Relaxed surfaces of Ti2GaSi3 (C2)

Miller indices refer to the conventional cell with roughly a = 4.8 Å, b = 8.3 Å, c = 5.0 Å, beta = 119.3°. A slab's termination, or an adsorbate's site, needn't be the most stable one. Unless it was free, the lattice is the bulk crystal's, which may come from another functional.

A (110) slab (8 Ga, 24 Si and 16 Ti atoms), relaxed in r2SCAN with the first 20 atoms held:
48
Lattice="4.9492 0 0 2.3628 9.3447 0 0 0 29.8004" pbc="T T F"
Si 1.293 2.126 12.074
Si 2.475 6.798 12.074
Ti 3.768 2.752 12.392
Ti 4.949 7.424 12.392
Ti 1.293 4.63 13.347
Ti 2.475 9.302 13.347
Si 2.586 0.545 13.645
Si 3.768 5.218 13.645
Si 5.061 2.43 14.603
Si 6.242 7.102 14.603
Ga 2.586 3.013 14.9
Ga 3.768 7.686 14.9
Si 3.88 0.207 15.849
Si 5.061 4.879 15.849
Ti 1.405 0.832 16.167
Ti 2.586 5.505 16.167
Ti 3.88 2.711 17.122
Ti 5.061 7.383 17.122
Si 1.405 3.298 17.42
Si 2.586 7.971 17.42
Ga 6.325 7.035 7.552
Si 4.873 8.867 8.44
Ti 1.224 4.646 8.646
Si 3.65 4.087 8.653
Ti 2.416 9.323 8.672
Ti 3.621 6.595 9.395
Ti 2.483 1.893 9.559
Si 4.991 2.387 9.731
Si 6.109 7.124 10.014
Si 3.663 9.011 10.837
Si 2.401 4.345 10.87
Ga 3.76 0.26 11.124
Ga 4.884 4.958 11.104
Si 2.75 0.483 18.412
Si 3.922 5.209 18.385
Ga 0.284 1.072 18.66
Ga 6.383 5.788 18.729
Si 3.88 7.622 19.431
Si 2.694 3.033 19.523
Ti 5.174 3.598 19.971
Ti 6.356 8.274 20.181
Ti 1.524 0.807 20.943
Si 3.974 1.445 20.936
Ti 2.844 5.382 20.916
Si 5.348 5.955 21.208
Si 3.821 7.732 21.763
Si 2.171 3.125 21.96
Ga 4.623 3.842 22.86

A (110) slab (4 Ga, 12 Si and 8 Ti atoms), relaxed in r2SCAN with the first 8 atoms held:
24
Lattice="4.8194 0 0 -1.2132 4.7982 0 0 0 28.8518" pbc="T T F"
Ti 0.014 0.119 12.398
Si 3.657 2.374 12.697
Si 1.223 4.311 13.655
Ga 1.264 1.769 13.952
Si 3.668 3.71 14.9
Ti 3.668 1.158 15.218
Ti 1.24 3.097 16.173
Si 1.277 0.554 16.472
Si -0.088 2.561 7.636
Ti 0.022 0.082 7.744
Ti 2.353 1.947 8.603
Si 1.26 4.256 8.769
Si 0.007 1.334 9.919
Ga 3.643 3.593 10.167
Si 2.462 0.765 11.114
Ti 1.234 3.01 11.431
Si 3.648 2.534 17.444
Ga 2.479 4.791 17.727
Si 1.249 1.88 18.556
Ti 0.042 4.132 19.111
Ti 3.722 1.329 19.979
Si 2.465 3.543 20.07
Si 1.261 1.512 20.983
Ga 0.204 3.708 22.097

A (100) slab (5 Ga, 15 Si and 10 Ti atoms), relaxed in r2SCAN:
30
Lattice="4.9492 0 0 0 8.33 0 0 0 23.1699" pbc="T T F"
Ga 4.405 5.794 7.276
Ti 0.064 0.059 7.399
Ti 2.491 2.092 7.399
Si 0.031 2.658 7.543
Si 1.92 4.577 7.51
Si 2.539 7.815 7.516
Ti 3.774 4.138 9.414
Ti 1.266 6.282 9.353
Si 1.293 0.758 9.496
Ga 3.761 1.327 9.503
Si 3.754 6.935 9.536
Si 1.3 3.429 9.593
Ti 2.586 0.004 11.585
Ti 0.112 2.09 11.585
Si 2.586 2.788 11.585
Si 0.112 4.866 11.585
Ga 2.586 5.539 11.585
Si 0.112 7.601 11.585
Si 3.873 3.429 13.577
Si 1.419 6.935 13.634
Si 3.88 0.758 13.674
Ga 1.412 1.327 13.667
Ti 1.399 4.138 13.756
Ti 3.907 6.282 13.817
Si 0.193 2.658 15.627
Si 3.252 4.577 15.66
Si 2.634 7.815 15.653
Ti 0.16 0.059 15.771
Ti 2.681 2.092 15.771
Ga 0.767 5.794 15.894

A (001) slab (4 Ga, 12 Si and 8 Ti atoms), relaxed in r2SCAN with the first 12 atoms held:
24
Lattice="4.8194 0 0 -2.3795 4.191 0 0 0 29.827" pbc="T T F"
Si 3.616 0.716 11.672
Ti 1.225 2.108 11.672
Ga -1.19 3.514 11.672
Ti 2.44 0.006 13.833
Si 0.012 1.419 13.833
Si 2.457 2.801 13.833
Ti 0.012 0.024 15.994
Ga 2.416 1.43 15.994
Si 0.023 2.823 15.994
Si 1.244 0.717 18.155
Ti -1.153 2.113 18.155
Si 1.239 3.526 18.155
Ga 2.29 1.35 7.287
Ti 4.809 0.016 7.43
Si 0.15 2.876 7.413
Si 1.207 0.713 9.526
Ti 3.627 2.086 9.453
Si 1.231 3.501 9.545
Si 3.603 0.721 20.277
Ga -1.156 3.532 20.308
Ti 1.263 2.127 20.355
Si -0.066 1.302 22.365
Ti 2.47 0.053 22.491
Si 2.618 2.82 22.487

A (130) slab (5 Ga, 15 Si and 10 Ti atoms), relaxed in r2SCAN with the first 12 atoms held:
30
Lattice="4.9492 0 0 -1.4049 7.5961 0 0 0 24.575" pbc="T T F"
Ga 2.363 6.576 10.244
Si 0 1.516 10.25
Ti 1.181 4.054 10.259
Si 1.293 0.127 11.994
Si 2.475 2.675 12.018
Ti 3.656 5.209 12.021
Ti 3.768 0.512 12.581
Ga 0 3.034 12.566
Si 1.181 5.57 12.572
Ti 1.293 1.667 14.343
Si 2.475 4.182 14.316
Si 3.656 6.73 14.34
Ti -0.092 4.81 7.505
Si 1.154 7.236 7.487
Si 3.76 2.122 7.597
Ga 1.31 2.6 7.814
Si 2.381 5.131 7.997
Ti -1.296 7.531 7.954
Ti 2.449 1.176 9.709
Si 3.657 3.658 9.695
Si -0.092 6.241 9.768
Si 3.759 2.075 14.886
Ti 0.016 4.566 14.918
Ga 1.169 7.069 14.863
Si 0.067 0.558 16.508
Si 1.377 3.18 16.55
Ti 2.47 5.732 16.641
Ti 2.54 1.002 17.139
Ga 3.915 3.513 17.238
Si 0.004 6.102 17.167

A (13-1) slab (5 Ga, 15 Si and 10 Ti atoms), relaxed in r2SCAN with the first 12 atoms held:
30
Lattice="4.9623 0 0 1.3882 7.5821 0 0 0 24.5967" pbc="T T F"
Si 2.481 0.392 10.283
Ti 1.29 2.921 10.286
Si 5.061 5.431 10.259
Si 4.962 1.519 11.997
Ti 3.771 4.052 12.005
Ga 2.58 6.569 11.99
Si 2.481 1.901 12.579
Si 1.29 4.445 12.603
Ti 5.061 6.974 12.606
Ti 1.191 0.522 14.326
Ga 4.962 3.04 14.311
Si 3.771 5.571 14.317
Ga 1.401 6.126 7.19
Ti 2.55 3.579 7.434
Si 3.847 0.991 7.459
Si 1.322 1.41 8.035
Ti 3.847 6.443 8.016
Si 5.041 4.073 8.082
Ga 3.771 2.5 9.646
Si 2.551 5.067 9.696
Ti 1.409 7.578 9.673
Si 3.673 0.931 14.913
Ti 2.473 3.451 14.91
Si 1.31 5.927 14.881
Si 1.187 2.058 16.559
Ga 3.8 7.075 16.622
Ti 4.979 4.604 16.665
Si 3.649 2.373 17.019
Ti 6.275 7.49 17.11
Si 2.459 4.947 17.176
